Relaxed crystal structures

Rb2CrF5 (Pnma), relaxed in r2SCAN+rVV10:
{"group": "Pnma", "cell": {"a": 7.394, "b": 5.711, "c": 11.874}, "sites": [["Rb", "4c", 0.0097, 0.25, 0.2239], ["Rb", "4c", 0.3514, 0.25, 0.9164], ["Cr", "4c", 0.3418, 0.25, 0.563], ["F", "4a", 0, 0, 0], ["F", "4c", 0.2085, 0.25, 0.4246], ["F", "4c", 0.4894, 0.25, 0.6917], ["F", "8d", 0.1947, 0.0124, 0.6205]]}

Sr2IrO5 (Pna21), relaxed in r2SCAN+rVV10:
{"group": "Pna2_1", "cell": {"a": 14.359, "b": 5.443, "c": 10.971}, "sites": [["Sr", "4a", 0.0456, 0.2474, 0], ["Sr", "4a", 0.1187, 0.7381, 0.2037], ["Sr", "4a", 0.132, 0.2364, 0.6347], ["Sr", "4a", 0.2065, 0.74, 0.839], ["Ir", "4a", 0.0362, 0.2416, 0.357], ["Ir", "4a", 0.2121, 0.7375, 0.4819], ["O", "4a", 0.0186, 0.7292, 0.0202], ["O", "4a", 0.0283, 0.4812, 0.8043], ["O", "4a", 0.054, 0.9818, 0.8064], ["O", "4a", 0.1053, 0.2183, 0.2124], ["O", "4a", 0.1069, 0.9502, 0.4235], ["O", "4a", 0.1441, 0.4458, 0.4142], ["O", "4a", 0.142, 0.7087, 0.6256], ["O", "4a", 0.1992, 0.0095, 0.0297], ["O", "4a", 0.22, 0.5084, 0.0401], ["O", "4a", 0.2316, 0.2687, 0.8193]]}
